Relaxed structures from a DFT study of an O vacancy holding one H in amorphous In-Ga-Zn oxide (In:Ga:Zn = 2:1:1)

They can include metastable forms and reference structures, such as a clean host or a free molecule. Learned potentials proposed many of the starting structures, and made any amorphous part.

A periodic cell (Ga18HIn36O98Zn18, charge -1), relaxed in HSE06:
171
Lattice="13.0742 0 0 0 13.0742 0 0 0 13.0742" pbc="T T T"
Zn 1.485 5.032 0.042
In 3.483 9.241 0.089
O 0.886 3.107 0.161
O 8.398 6.095 0.176
In 6.242 1.757 0.502
O 9.409 9.95 0.492
O 3.035 0.513 0.589
Zn 7.581 4.418 0.584
O 0.159 6.45 0.619
O 5.653 7.538 0.6
O 11.069 1.735 0.691
Zn 2.691 2.503 0.807
O 8.193 2.471 0.775
Ga 10.695 8.735 0.807
O 12.992 12.411 0.883
O 2.914 7.431 0.973
Zn 1.841 12.1 0.955
In 4.363 5.968 1.295
O 2.848 4.484 1.355
O 6.893 10.975 1.372
O 12.262 9.459 1.52
In 12.547 2.85 1.733
O 11.268 4.514 1.835
O 6.051 4.662 1.755
Ga 11.835 6.218 1.814
O 4.124 10.196 1.817
O 10.319 12.435 1.789
Zn 8.61 6.855 1.955
Zn 1.37 7.384 2.01
In 5.945 9.131 1.953
Zn 8.786 11.135 1.978
In 9.434 1.228 2.106
O 10.49 7.434 2.113
O 5.488 1.403 2.336
In 3.712 0.393 2.726
O 7.663 8.365 2.713
In 12.166 12.327 2.734
O 2.335 1.966 2.809
O 2.238 12.035 2.877
O 1.596 8.911 3.18
O 8.065 0.204 3.335
O 12.605 1.239 3.343
O 0.579 3.85 3.335
O 8.5 5.442 3.331
O 12.951 6.721 3.288
Ga 3.313 9.501 3.345
In 2.698 3.981 3.399
Zn 10.057 4.347 3.357
O 9.956 2.47 3.626
Ga 6.034 4.764 3.577
O 4.18 5.399 3.587
O 4.685 8.287 3.557
In 12.62 8.986 3.6
O 9.274 10.606 3.814
In 6.524 1.312 4.188
Ga 8.101 9.266 4.214
O 13.008 11.129 4.16
Ga 1.091 1.84 4.435
Ga 12.986 5.182 4.443
O 4.673 0.275 4.633
O 6.351 3.327 4.692
Ga 1.806 11.65 4.68
O 6.377 6.129 4.788
O 3.507 10.645 4.803
O 11.242 4.898 4.857
Ga 8.181 6.244 4.96
In 11.089 1.613 5.1
O 6.814 10.35 5.092
O 2.64 2.857 5.215
In 4.511 7.016 5.19
In 8.53 12.035 5.152
H 10.391 12.99 5.183
O 8.742 7.947 5.298
Zn 5.251 11.608 5.254
O 1.733 0.312 5.377
O 11.754 8.926 5.462
O 1.279 5.408 5.617
O 12.879 2.431 5.729
O 7.166 0.299 5.949
Zn 3.562 1.212 6.005
O 2.767 7.978 5.98
In 12.284 10.82 6.32
Zn 2.794 4.347 6.444
O 8.374 5.075 6.369
O 1.555 10.863 6.475
O 4.436 5.353 6.623
In 6.278 4.048 6.712
In 10.364 4.546 6.668
Zn 1.37 7.011 6.673
O 10.094 2.407 6.769
In 10.062 8.65 6.809
In 3.419 9.725 6.863
O 8.855 10.633 6.864
O 5.255 8.214 6.998
O 4.908 2.323 7.121
In 6.772 9.716 7.228
O 5.083 11.201 7.169
O 10.437 6.579 7.388
Zn 6.443 1.006 7.584
In 0.115 2.87 7.729
In 1.203 12.508 7.779
O 3.141 0.268 7.921
O 7.531 2.714 8.085
O 2.077 3.572 8.116
O 11.761 4.309 8.137
O 8.298 8.197 8.065
Zn 8.453 6.228 8.221
Ga 9.192 1.884 8.27
O 0.488 6.656 8.279
O 0.048 0.993 8.414
O 6.617 5.366 8.389
In 4.972 6.601 8.361
O 11.509 8.799 8.427
Zn 9.355 11.556 8.495
Ga 11.787 6.966 8.569
O 8.488 0.226 8.751
Ga 4.28 12.006 8.786
In 3.697 2.239 8.88
O 3.568 10.114 8.938
O 11.16 11.978 8.877
O 5.57 0.281 9.209
O 3.169 6.132 9.259
O 6.675 9.939 9.333
In 1.34 5.138 9.438
O 0.721 11.242 9.37
O 10.408 2.289 9.671
O 9.088 5.025 9.692
Ga 8.193 8.981 9.768
In 11.953 10.283 9.847
In 11.667 0.564 9.857
O 5.089 3.448 9.907
In 7.253 3.884 9.872
Ga 11.241 4.123 9.978
O 9.572 10.167 10.047
O 0.047 3.628 10.128
O 11.612 6.17 10.251
Zn 5.026 9.396 10.283
O 5.263 7.376 10.375
In 7.215 0.257 10.478
O 3.5 12.042 10.536
In 2.097 10.374 10.579
O 2.7 1.998 10.702
Ga 3.364 6.802 10.972
O 8.214 7.616 10.967
O 7.722 2.159 11.118
O 3.034 8.578 11.239
O 0.155 9.15 11.151
Zn 0.875 2.364 11.363
O 1.505 6.014 11.37
O 12.783 0.869 11.51
In 9.701 6.152 11.521
Ga 4.853 4.013 11.611
O 7.671 11.656 11.569
In 3.783 0.572 11.743
O 10.535 4.14 11.743
In 12.865 7.218 11.703
O 10.075 0.255 11.794
O 6.63 4.698 11.81
In 9.616 11.167 11.907
O 11.683 11.276 11.88
In 9.641 2.306 12.041
In 6.585 6.856 11.977
O 4.064 5.556 12.174
O 5.191 10.062 12.157
O 5.779 0.1 12.389
O 10.949 7.617 12.436
Ga 11.728 0.089 12.807
O 4.551 2.615 12.754
O 1.904 10.628 12.771
Ga 6.298 11.359 12.763
Zn 13.026 10.323 12.949

A periodic cell (Ga18HIn36O98Zn18, charge +1), relaxed in r2SCAN:
171
Lattice="13.0742 0 0 0 13.0742 0 0 0 13.0742" pbc="T T T"
Zn 1.524 5.031 0.031
O 0.972 3.084 0.091
O 8.472 6.068 0.183
In 3.383 9.347 0.203
O 9.35 9.853 0.513
O 3.046 0.42 0.563
O 11.128 1.742 0.574
In 6.178 1.885 0.634
Zn 7.679 4.385 0.572
O 8.206 2.454 0.731
O 0.151 6.403 0.664
Zn 2.742 2.456 0.782
O 5.819 7.395 0.779
Ga 10.681 8.661 0.81
O 12.886 12.351 0.751
O 2.934 7.467 0.963
Zn 1.73 12.139 0.956
O 2.876 4.489 1.334
In 4.395 5.939 1.287
O 12.231 9.425 1.499
In 12.616 2.875 1.64
O 6.899 11.08 1.583
O 6.078 4.404 1.707
O 10.164 12.467 1.79
In 9.54 1.348 1.942
O 11.25 4.458 1.889
Ga 11.837 6.172 1.897
O 4.073 10.302 1.947
Zn 8.558 6.857 1.975
Zn 1.372 7.383 2.024
In 5.89 9.163 1.982
Zn 8.809 11.042 1.975
O 10.457 7.375 2.129
O 5.516 1.166 2.397
In 12.074 12.44 2.618
In 3.66 0.232 2.731
O 2.468 1.971 2.752
O 7.624 8.368 2.77
O 2.081 11.971 2.883
O 12.71 1.298 3.129
O 1.559 8.944 3.156
O 0.672 3.87 3.309
O 8.415 5.326 3.304
O 12.962 6.719 3.348
In 2.828 3.977 3.364
Zn 10.043 4.221 3.419
Ga 6.238 4.784 3.508
O 4.299 5.451 3.514
Ga 3.223 9.638 3.481
In 12.599 9.037 3.63
O 8.214 0.584 3.716
O 10.018 2.316 3.723
O 4.683 8.504 3.749
O 9.172 10.654 3.835
H 8.789 1.329 4.076
O 12.775 11.206 4.055
In 6.295 1.322 4.336
Ga 1.07 1.946 4.304
Ga 8.098 9.233 4.283
Ga 12.974 5.115 4.465
O 4.558 0.168 4.691
O 6.389 3.341 4.676
Ga 1.516 11.755 4.711
O 11.182 4.992 4.832
O 6.43 6.129 4.817
Ga 8.252 6.192 4.966
O 3.172 10.723 5.027
In 11.172 1.249 5.249
O 2.664 2.91 5.193
In 4.51 6.973 5.15
O 1.709 0.44 5.253
O 8.836 7.887 5.276
In 8.511 11.995 5.284
O 6.931 10.293 5.394
O 11.665 9.188 5.474
O 12.81 2.536 5.576
Zn 5.339 11.727 5.57
O 1.122 5.271 5.811
O 2.662 7.905 5.866
O 6.929 0.075 6.029
Zn 3.452 1.222 5.997
In 11.72 11.264 6.08
Zn 2.828 4.371 6.436
O 8.432 5.009 6.359
O 0.731 11.178 6.405
O 4.454 5.354 6.622
In 6.318 4.062 6.683
In 10.422 4.421 6.658
Zn 1.34 6.953 6.703
O 9.564 10.774 6.697
O 10.081 2.286 6.762
In 10.148 8.573 6.799
In 3.347 9.592 6.83
O 4.961 2.314 7.066
O 5.071 8.153 7.087
O 5.065 11.033 7.345
O 10.451 6.511 7.428
In 6.623 9.508 7.369
In 0.276 2.918 7.53
Zn 6.453 1.039 7.667
O 3.22 0.284 7.883
O 8.308 8.278 8.034
In 1.366 12.347 7.958
O 7.57 2.684 8.08
O 2.185 3.596 8.139
O 11.832 4.22 8.144
O 0.225 1.004 8.176
Zn 8.52 6.21 8.204
Ga 9.231 1.837 8.324
O 0.517 6.678 8.344
O 6.68 5.388 8.35
In 4.976 6.505 8.439
O 11.348 11.887 8.424
O 11.492 8.74 8.483
O 2.756 10.595 8.509
Zn 9.428 11.591 8.48
Ga 11.807 6.912 8.615
O 8.478 0.158 8.749
Ga 4.275 12.006 8.788
In 3.761 2.221 8.87
O 5.545 0.321 9.284
O 3.159 6.256 9.306
In 1.403 5.153 9.476
O 6.608 9.841 9.458
In 11.953 0.423 9.595
O 10.529 2.141 9.67
O 9.068 5.038 9.705
Ga 8.232 8.988 9.799
In 11.935 10.255 9.831
O 0.544 11.634 9.764
O 5.056 3.552 9.878
In 7.263 3.889 9.859
Ga 11.426 4.022 10
O 9.57 10.261 9.971
O 0.195 3.613 10.179
O 11.684 6.094 10.28
In 7.232 0.198 10.549
O 5.346 7.326 10.475
O 2.719 1.716 10.629
In 2.019 10.391 10.583
O 3.798 11.715 10.601
Zn 5.22 9.35 10.714
O 7.779 2.139 11.007
Ga 3.411 6.877 11.039
O 8.291 7.64 10.996
O 0.233 9.129 11.077
O 3.256 8.742 11.19
Zn 0.975 2.27 11.34
O 12.671 0.942 11.403
O 1.578 6.095 11.419
In 9.766 6.101 11.487
Ga 4.874 4.028 11.626
O 7.571 11.503 11.579
In 3.874 0.418 11.731
O 10.616 4.087 11.701
In 12.891 7.214 11.737
O 6.666 4.646 11.836
O 11.614 11.203 11.792
O 9.923 0.148 11.883
In 9.704 2.244 11.875
In 9.544 11.103 11.949
In 6.686 6.813 12.057
O 4.088 5.57 12.198
O 10.96 7.653 12.373
O 5.861 0.141 12.482
O 5.329 9.95 12.566
Ga 11.673 0.068 12.656
O 4.505 2.593 12.718
O 1.834 10.655 12.773
Zn 12.953 10.325 12.951
Ga 6.339 11.431 12.957

A periodic cell (Ga18HIn36O98Zn18, charge +1), relaxed in HSE06:
171
Lattice="13.0742 0 0 0 13.0742 0 0 0 13.0742" pbc="T T T"
Zn 1.536 5.045 0.029
O 0.985 3.094 0.102
O 8.454 6.052 0.181
In 3.4 9.329 0.176
O 9.403 9.887 0.503
O 3.041 0.419 0.567
In 6.183 1.795 0.611
O 11.139 1.752 0.576
Zn 7.634 4.372 0.574
O 8.174 2.433 0.741
O 0.146 6.407 0.654
O 5.787 7.425 0.744
Zn 2.762 2.474 0.791
Ga 10.688 8.651 0.793
O 12.884 12.336 0.766
O 2.931 7.468 0.947
Zn 1.741 12.116 0.963
In 4.392 5.952 1.283
O 2.872 4.518 1.356
O 12.258 9.371 1.48
O 6.9 11.04 1.541
In 12.628 2.888 1.634
O 6.07 4.5 1.739
O 10.159 12.497 1.833
In 9.55 1.371 1.93
O 11.273 4.46 1.904
Ga 11.837 6.178 1.888
O 4.08 10.245 1.929
Zn 8.56 6.833 1.987
Zn 1.36 7.407 1.999
In 5.89 9.144 2
Zn 8.81 11.047 1.966
O 10.45 7.367 2.101
O 5.526 1.147 2.394
In 12.07 12.487 2.624
O 2.496 2.002 2.749
In 3.653 0.266 2.752
O 7.614 8.355 2.785
O 2.133 11.956 2.879
O 12.737 1.321 3.104
O 1.563 8.931 3.175
O 0.674 3.87 3.324
O 8.442 5.331 3.335
O 12.946 6.725 3.34
In 2.817 4 3.372
Zn 10.064 4.222 3.437
Ga 6.197 4.802 3.54
O 4.277 5.467 3.54
Ga 3.225 9.64 3.479
In 12.611 9.054 3.612
O 8.214 0.591 3.728
O 10.023 2.306 3.718
O 4.687 8.516 3.78
O 9.135 10.659 3.831
O 12.788 11.219 4.016
H 8.803 1.327 4.064
In 6.308 1.331 4.324
Ga 1.071 1.967 4.302
Ga 8.095 9.225 4.292
Ga 12.98 5.136 4.457
O 4.58 0.184 4.694
O 6.367 3.344 4.69
Ga 1.521 11.766 4.699
O 6.428 6.138 4.832
O 11.205 4.967 4.859
Ga 8.249 6.192 4.98
O 3.146 10.715 5.03
O 1.735 0.452 5.201
O 2.661 2.923 5.187
In 4.504 6.98 5.163
In 11.157 1.262 5.264
O 8.842 7.888 5.284
In 8.509 11.991 5.283
O 11.656 9.211 5.439
O 6.95 10.283 5.427
O 12.816 2.501 5.597
Zn 5.37 11.755 5.597
O 1.143 5.303 5.779
O 2.683 7.911 5.904
O 6.939 0.078 6.021
Zn 3.449 1.231 5.992
In 11.711 11.284 6.026
Zn 2.816 4.372 6.442
O 8.437 5.022 6.38
O 0.694 11.243 6.389
O 4.448 5.357 6.622
In 6.298 4.059 6.695
In 10.424 4.435 6.674
Zn 1.332 6.963 6.699
O 9.599 10.799 6.681
O 10.079 2.303 6.769
In 10.165 8.577 6.79
In 3.368 9.601 6.823
O 4.947 2.325 7.089
O 5.077 8.148 7.111
O 5.06 11.024 7.347
O 10.463 6.52 7.431
In 6.621 9.494 7.378
In 0.263 2.894 7.542
Zn 6.446 1.05 7.661
O 3.199 0.29 7.887
O 8.322 8.284 8.03
In 1.354 12.334 7.974
O 7.57 2.684 8.088
O 2.16 3.589 8.139
O 0.24 1.002 8.216
O 11.829 4.195 8.152
Zn 8.503 6.208 8.201
Ga 9.229 1.838 8.326
O 6.652 5.368 8.35
O 0.508 6.668 8.339
In 4.964 6.495 8.437
O 11.498 8.749 8.476
O 2.749 10.589 8.489
Zn 9.448 11.593 8.48
O 11.355 11.901 8.468
Ga 11.806 6.925 8.623
O 8.487 0.159 8.749
Ga 4.254 12.011 8.776
In 3.745 2.226 8.879
O 5.551 0.292 9.261
O 3.164 6.217 9.311
In 1.393 5.156 9.469
O 6.619 9.822 9.451
In 11.948 0.431 9.609
O 10.53 2.132 9.67
O 9.021 5.06 9.723
Ga 8.242 8.98 9.796
In 11.945 10.259 9.828
O 0.56 11.599 9.761
O 5.061 3.512 9.904
In 7.248 3.882 9.864
Ga 11.443 4.028 10.01
O 9.57 10.255 9.973
O 0.2 3.629 10.196
O 11.671 6.091 10.276
In 7.219 0.197 10.521
O 5.341 7.293 10.479
In 2.021 10.37 10.577
O 3.751 11.735 10.577
O 2.742 1.736 10.652
Zn 5.221 9.305 10.688
O 7.785 2.123 11.001
Ga 3.403 6.854 11.036
O 8.282 7.647 11.008
O 0.222 9.114 11.074
O 3.248 8.721 11.167
Zn 0.979 2.277 11.349
O 12.694 0.928 11.402
O 1.56 6.099 11.404
In 9.745 6.093 11.49
Ga 4.872 4.013 11.641
O 7.599 11.541 11.579
In 3.837 0.391 11.74
O 10.591 4.076 11.682
In 12.879 7.207 11.732
O 6.651 4.647 11.835
O 11.624 11.205 11.779
O 9.953 0.153 11.907
In 9.707 2.229 11.851
In 9.563 11.115 11.931
In 6.688 6.806 12.058
O 4.059 5.543 12.199
O 10.952 7.623 12.369
O 5.83 0.108 12.452
O 5.304 9.966 12.508
Ga 11.697 0.073 12.662
O 4.532 2.598 12.76
O 1.848 10.636 12.766
Zn 12.959 10.321 12.942
Ga 6.342 11.402 12.922

A periodic cell (Ga18HIn36O98Zn18, charge +1), relaxed in r2SCAN:
171
Lattice="13.0742 0 0 0 13.0742 0 0 0 13.0742" pbc="T T T"
Zn 1.521 5.021 0.052
In 3.424 9.38 0.129
Zn 12.997 10.36 0.071
O 0.933 3.109 0.158
O 8.452 6.092 0.175
O 9.326 9.884 0.519
O 3.027 0.455 0.575
In 6.167 1.859 0.572
Zn 7.666 4.394 0.568
O 0.161 6.415 0.649
O 11.04 1.81 0.652
O 8.186 2.445 0.728
Zn 2.73 2.48 0.816
O 5.812 7.468 0.75
Ga 10.66 8.693 0.765
O 2.942 7.492 0.866
O 12.866 12.301 0.861
Zn 1.745 12.159 0.966
In 4.404 5.978 1.274
O 2.879 4.522 1.35
O 12.232 9.346 1.526
O 6.874 11.07 1.573
O 10.166 12.505 1.628
In 12.568 2.919 1.717
O 6.076 4.504 1.699
O 11.233 4.518 1.867
Ga 11.819 6.221 1.853
Zn 1.394 7.41 1.945
O 4.065 10.288 1.901
Zn 8.525 6.898 1.963
In 5.886 9.179 2.022
Zn 8.776 11.103 1.985
In 9.368 1.319 2.121
O 10.425 7.397 2.08
O 5.461 1.282 2.363
In 11.957 12.446 2.694
In 3.666 0.286 2.783
O 2.438 1.996 2.771
O 7.61 8.385 2.814
O 2.124 11.971 2.874
O 1.574 8.917 3.12
O 12.678 1.292 3.173
O 8.394 5.38 3.295
O 12.944 6.725 3.31
O 0.639 3.855 3.352
In 2.807 4.011 3.386
Zn 10.03 4.321 3.397
O 8.109 0.278 3.467
Ga 6.207 4.795 3.511
O 4.281 5.489 3.514
Ga 3.208 9.674 3.454
In 12.615 8.947 3.602
O 10.037 2.44 3.691
O 4.677 8.55 3.773
O 9.313 10.618 3.801
O 12.786 11.143 3.996
In 6.465 1.307 4.222
Ga 1.069 1.961 4.35
Ga 8.156 9.275 4.288
Ga 12.97 5.166 4.456
O 6.373 3.33 4.642
O 4.666 0.196 4.692
Ga 1.507 11.77 4.689
O 11.196 4.99 4.859
O 6.403 6.107 4.864
Ga 8.226 6.2 4.969
O 3.083 10.72 5.012
In 11.093 1.332 5.128
In 8.654 12.112 5.146
O 1.754 0.442 5.231
O 2.669 2.917 5.201
In 4.488 6.993 5.151
O 8.814 7.891 5.291
O 11.698 9.059 5.449
O 7.03 10.358 5.415
Zn 5.539 11.837 5.62
O 12.815 2.458 5.666
O 1.223 5.368 5.676
O 2.679 7.947 5.895
In 11.694 11.134 5.896
O 7.061 0.139 6.02
Zn 3.513 1.238 5.968
O 8.425 4.971 6.324
Zn 2.792 4.381 6.442
O 0.625 11.268 6.38
In 6.305 4.083 6.643
O 4.424 5.37 6.625
In 10.396 4.368 6.653
Zn 1.361 6.979 6.704
O 9.669 10.776 6.656
In 10.145 8.529 6.788
In 3.377 9.647 6.808
O 10.16 2.212 6.852
O 4.983 2.342 7.076
O 5.09 8.193 7.101
O 5.049 11.068 7.332
O 10.406 6.468 7.413
In 6.643 9.543 7.366
H 11.13 0.143 7.607
Zn 6.493 1.083 7.636
In 0.2 2.853 7.649
O 3.155 0.335 7.852
O 8.32 8.306 8.044
In 1.276 12.387 7.951
O 7.62 2.701 8.108
O 2.142 3.595 8.128
O 11.792 4.238 8.167
Zn 8.508 6.211 8.207
O 11.183 12.449 8.197
O 6.684 5.394 8.32
O 0.496 6.588 8.288
Ga 9.255 1.83 8.412
In 4.977 6.514 8.421
Zn 9.386 11.61 8.414
O 0.25 1.025 8.479
O 11.469 8.653 8.458
O 2.669 10.672 8.454
Ga 11.794 6.801 8.578
Ga 4.197 12.067 8.746
O 8.438 0.161 8.776
In 3.763 2.252 8.85
O 5.501 0.345 9.23
O 3.161 6.274 9.303
In 1.423 5.137 9.477
O 6.679 9.945 9.456
O 9.052 5.067 9.73
O 0.267 11.525 9.664
O 10.556 2.165 9.754
Ga 8.281 9.041 9.795
In 11.99 0.355 9.93
O 5.071 3.575 9.87
In 7.264 3.897 9.859
O 9.636 10.346 9.916
Ga 11.392 4.022 10.036
In 11.916 9.949 9.965
O 0.169 3.617 10.194
O 11.676 6.073 10.282
O 5.388 7.345 10.433
In 7.149 0.201 10.511
In 1.956 10.39 10.526
O 3.64 11.805 10.543
O 2.75 1.831 10.636
Zn 5.258 9.343 10.647
O 0.433 8.897 10.817
O 7.789 2.108 11.027
Ga 3.411 6.901 11.034
O 8.316 7.712 11.012
O 3.3 8.777 11.126
Zn 1.017 2.352 11.376
O 1.613 6.037 11.426
In 9.759 6.123 11.5
O 13.001 0.806 11.633
Ga 4.877 4.048 11.619
O 10.338 0.134 11.663
In 3.801 0.449 11.731
O 10.585 4.101 11.743
In 12.92 7.162 11.725
O 7.711 11.66 11.678
O 6.681 4.649 11.828
In 9.679 2.245 11.933
O 11.654 10.779 11.856
In 6.689 6.834 12.043
In 9.657 11.165 11.985
O 4.152 5.621 12.185
O 10.991 7.678 12.334
O 5.804 0.13 12.423
O 5.332 10.036 12.452
O 4.49 2.63 12.722
O 1.807 10.661 12.737
Ga 11.778 0.281 12.889
Ga 6.369 11.447 12.943

A periodic cell (Ga18HIn36O98Zn18, charge +1), relaxed in HSE06:
171
Lattice="13.0742 0 0 0 13.0742 0 0 0 13.0742" pbc="T T T"
Zn 1.53 5.038 0.049
Zn 12.987 10.377 0.045
In 3.435 9.37 0.111
O 0.946 3.121 0.168
O 8.444 6.079 0.173
O 9.377 9.915 0.498
O 3.026 0.452 0.572
In 6.162 1.795 0.576
Zn 7.631 4.387 0.578
O 0.162 6.43 0.635
O 11.038 1.825 0.653
O 8.157 2.426 0.745
O 5.792 7.482 0.725
Ga 10.675 8.689 0.74
Zn 2.751 2.495 0.822
O 12.863 12.304 0.849
O 2.949 7.497 0.855
Zn 1.757 12.143 0.965
In 4.401 5.987 1.266
O 2.872 4.555 1.371
O 12.259 9.316 1.496
O 6.885 11.038 1.54
In 12.577 2.93 1.712
O 6.071 4.571 1.733
O 10.173 12.532 1.679
Ga 11.827 6.231 1.842
O 11.262 4.526 1.878
Zn 1.39 7.432 1.918
O 4.072 10.239 1.892
Zn 8.54 6.879 1.976
In 5.887 9.162 2.028
Zn 8.792 11.094 1.971
In 9.366 1.332 2.135
O 10.432 7.402 2.051
O 5.464 1.259 2.373
In 11.981 12.491 2.688
In 3.651 0.31 2.808
O 2.468 2.026 2.764
O 7.608 8.383 2.816
O 2.16 11.958 2.866
O 12.721 1.309 3.136
O 1.578 8.901 3.135
O 8.44 5.386 3.32
O 12.93 6.733 3.306
O 0.64 3.858 3.359
In 2.79 4.032 3.392
Zn 10.065 4.318 3.416
O 8.111 0.322 3.501
Ga 6.155 4.804 3.543
O 4.26 5.494 3.54
Ga 3.21 9.667 3.453
In 12.622 8.955 3.576
O 10.086 2.429 3.684
O 4.68 8.555 3.795
O 9.269 10.627 3.805
O 12.796 11.15 3.952
In 6.454 1.316 4.233
Ga 1.071 1.973 4.341
Ga 8.142 9.268 4.297
Ga 12.977 5.18 4.449
O 4.673 0.203 4.7
O 6.362 3.336 4.665
Ga 1.507 11.775 4.678
O 11.221 4.975 4.886
O 6.404 6.126 4.853
Ga 8.224 6.2 4.974
O 3.053 10.701 5.016
In 8.63 12.112 5.14
O 1.789 0.449 5.17
In 11.082 1.338 5.164
O 2.666 2.927 5.194
In 4.487 6.997 5.162
O 8.815 7.894 5.296
O 11.678 9.085 5.404
O 7.026 10.343 5.439
Zn 5.546 11.845 5.641
O 12.823 2.423 5.672
O 1.241 5.383 5.653
In 11.672 11.152 5.818
O 2.701 7.945 5.929
O 7.058 0.137 6.023
Zn 3.506 1.246 5.97
O 8.425 4.996 6.348
Zn 2.794 4.376 6.447
O 0.573 11.346 6.361
O 4.431 5.37 6.624
O 9.682 10.808 6.638
In 6.296 4.074 6.666
In 10.397 4.391 6.669
Zn 1.354 6.977 6.694
O 10.134 2.247 6.842
In 10.156 8.536 6.775
In 3.387 9.649 6.807
O 4.973 2.346 7.1
O 5.093 8.186 7.123
O 5.038 11.059 7.338
O 10.421 6.481 7.417
In 6.637 9.527 7.371
H 11.237 0.033 7.645
Zn 6.496 1.085 7.648
In 0.198 2.838 7.643
O 3.132 0.336 7.864
O 8.33 8.308 8.033
In 1.266 12.37 7.969
O 7.62 2.705 8.123
O 2.127 3.584 8.13
O 11.794 4.21 8.17
Zn 8.493 6.209 8.2
O 6.658 5.377 8.327
O 0.49 6.58 8.282
O 11.163 12.416 8.314
O 0.209 1.006 8.449
Ga 9.258 1.829 8.407
In 4.968 6.506 8.422
O 11.477 8.671 8.44
O 2.658 10.661 8.438
Zn 9.367 11.61 8.411
Ga 11.795 6.823 8.586
Ga 4.183 12.069 8.741
O 8.425 0.172 8.772
In 3.758 2.251 8.864
O 5.502 0.324 9.229
O 3.168 6.236 9.309
O 6.68 9.914 9.445
In 1.412 5.138 9.469
O 9.012 5.09 9.744
O 0.305 11.522 9.681
O 10.553 2.163 9.753
Ga 8.285 9.025 9.787
In 11.987 0.391 9.946
O 5.081 3.535 9.898
In 7.257 3.896 9.868
In 11.936 9.975 9.929
O 9.625 10.334 9.905
Ga 11.409 4.018 10.039
O 0.179 3.621 10.201
O 11.67 6.07 10.273
O 5.381 7.315 10.444
In 7.144 0.216 10.504
In 1.96 10.368 10.522
O 3.611 11.807 10.526
Zn 5.259 9.308 10.636
O 2.771 1.827 10.655
O 0.418 8.892 10.797
O 7.799 2.105 11.031
Ga 3.407 6.88 11.032
O 8.309 7.715 11.02
O 3.292 8.755 11.115
Zn 1.031 2.361 11.39
O 1.594 6.042 11.408
In 9.747 6.113 11.5
O 12.991 0.827 11.635
Ga 4.88 4.034 11.635
O 10.341 0.142 11.686
In 3.782 0.417 11.737
O 10.569 4.094 11.722
In 12.912 7.165 11.71
O 7.723 11.691 11.673
O 6.669 4.655 11.832
O 11.649 10.773 11.817
In 9.678 2.243 11.931
In 9.663 11.168 11.947
In 6.698 6.829 12.046
O 4.117 5.591 12.187
O 10.988 7.649 12.327
O 5.788 0.111 12.409
O 5.313 10.051 12.417
O 1.815 10.643 12.733
O 4.515 2.636 12.761
Ga 11.78 0.304 12.897
Ga 6.376 11.428 12.919
